Relaxed surfaces of ScGe (Cmcm)

Miller indices refer to the conventional cell with roughly a = 4.0 Å, b = 10.1 Å, c = 3.8 Å. A slab's termination, or an adsorbate's site, needn't be the most stable one. Unless it was free, the lattice is the bulk crystal's, which may come from another functional.

A (010) slab (4 Ge and 4 Sc atoms), relaxed in RPBE:
8
Lattice="3.8187 0 0 0 4.0668 0 0 0 22.7949" pbc="T T F"
Sc 0.955 0 7.596
Ge 2.864 2.033 7.776
Ge 0.955 2.033 9.755
Sc 2.864 0 10.233
Sc 0.955 2.033 12.562
Ge 2.864 0 13.04
Ge 0.955 0 15.019
Sc 2.864 2.033 15.198

A (010) slab with O added as an adsorbate (8 Ge, 1 O and 8 Sc atoms), relaxed in RPBE with the first 8 atoms held:
17
Lattice="3.8187 4.0668 0 -3.8187 4.0668 0 0 0 22.7949" pbc="T T F"
Sc -2.864 4.067 6.346
Sc 0.955 4.067 6.346
Ge -0.955 2.033 6.526
Ge -0.955 6.1 6.526
Ge 0.955 2.033 8.505
Ge 0.955 6.1 8.505
Sc -0.955 4.067 8.983
Sc 2.864 4.067 8.983
Sc 0.958 2.037 11.371
Sc 0.954 6.098 11.371
Ge -0.957 4.064 11.653
Ge 2.868 4.069 11.807
Ge -2.449 4.074 13.691
Ge 0.535 4.074 13.689
Sc -0.957 1.615 14.262
Sc -0.957 6.536 14.274
O 2.855 4.08 15.359

A (010) slab (8 Ge and 8 Sc atoms), relaxed in RPBE with the first 8 atoms held:
16
Lattice="3.8187 4.0668 0 -3.8187 4.0668 0 0 0 22.7949" pbc="T T F"
Sc -2.864 4.067 6.346
Sc 0.955 4.067 6.346
Ge -0.955 2.033 6.526
Ge -0.955 6.1 6.526
Ge 0.955 2.033 8.505
Ge 0.955 6.1 8.505
Sc -0.955 4.067 8.983
Sc 2.864 4.067 8.983
Sc 0.955 2.029 11.315
Sc 0.955 6.096 11.315
Ge -0.954 4.061 11.79
Ge 2.865 4.062 11.79
Ge -2.863 4.06 13.766
Ge 0.956 4.06 13.764
Sc -0.955 2.027 13.948
Sc -0.955 6.093 13.948
